Relaxed crystal structures

TaCoOs (P63/mmc), relaxed in r2SCAN:
{"group": "P6_3/mmc", "cell": {"a": 4.251, "c": 5.287}, "sites": [["Ta", "2c", "1/3", "2/3", 0.25], ["Co", "2d", "1/3", "2/3", 0.75], ["Os", "2a", 0, 0, 0]]}

TaCoIr (P63/mmc), relaxed in r2SCAN:
{"group": "P6_3/mmc", "cell": {"a": 4.244, "c": 5.344}, "sites": [["Ta", "2c", "1/3", "2/3", 0.25], ["Co", "2d", "1/3", "2/3", 0.75], ["Ir", "2a", 0, 0, 0]]}

NbNiOs (P63/mmc), relaxed in r2SCAN:
{"group": "P6_3/mmc", "cell": {"a": 4.268, "c": 5.295}, "sites": [["Nb", "2c", "1/3", "2/3", 0.25], ["Ni", "2d", "1/3", "2/3", 0.75], ["Os", "2a", 0, 0, 0]]}

TiNiIr (P63/mmc), relaxed in r2SCAN:
{"group": "P6_3/mmc", "cell": {"a": 4.145, "c": 5.309}, "sites": [["Ti", "2c", "1/3", "2/3", 0.25], ["Ni", "2d", "1/3", "2/3", 0.75], ["Ir", "2a", 0, 0, 0]]}

VCoOs (P63/mmc), relaxed in r2SCAN:
{"group": "P6_3/mmc", "cell": {"a": 4.06, "c": 5.173}, "sites": [["V", "2c", "1/3", "2/3", 0.25], ["Co", "2d", "1/3", "2/3", 0.75], ["Os", "2a", 0, 0, 0]]}

TiIrCu (P63/mmc), relaxed in r2SCAN:
{"group": "P6_3/mmc", "cell": {"a": 4.198, "c": 5.362}, "sites": [["Ti", "2c", "1/3", "2/3", 0.25], ["Cu", "2d", "1/3", "2/3", 0.75], ["Ir", "2a", 0, 0, 0]]}

TiOsCu (P63/mmc), relaxed in r2SCAN:
{"group": "P6_3/mmc", "cell": {"a": 4.246, "c": 5.215}, "sites": [["Ti", "2c", "1/3", "2/3", 0.25], ["Cu", "2d", "1/3", "2/3", 0.75], ["Os", "2a", 0, 0, 0]]}

TiNiOs (P63/mmc), relaxed in r2SCAN:
{"group": "P6_3/mmc", "cell": {"a": 4.19, "c": 5.191}, "sites": [["Ti", "2c", "1/3", "2/3", 0.25], ["Ni", "2d", "1/3", "2/3", 0.75], ["Os", "2a", 0, 0, 0]]}
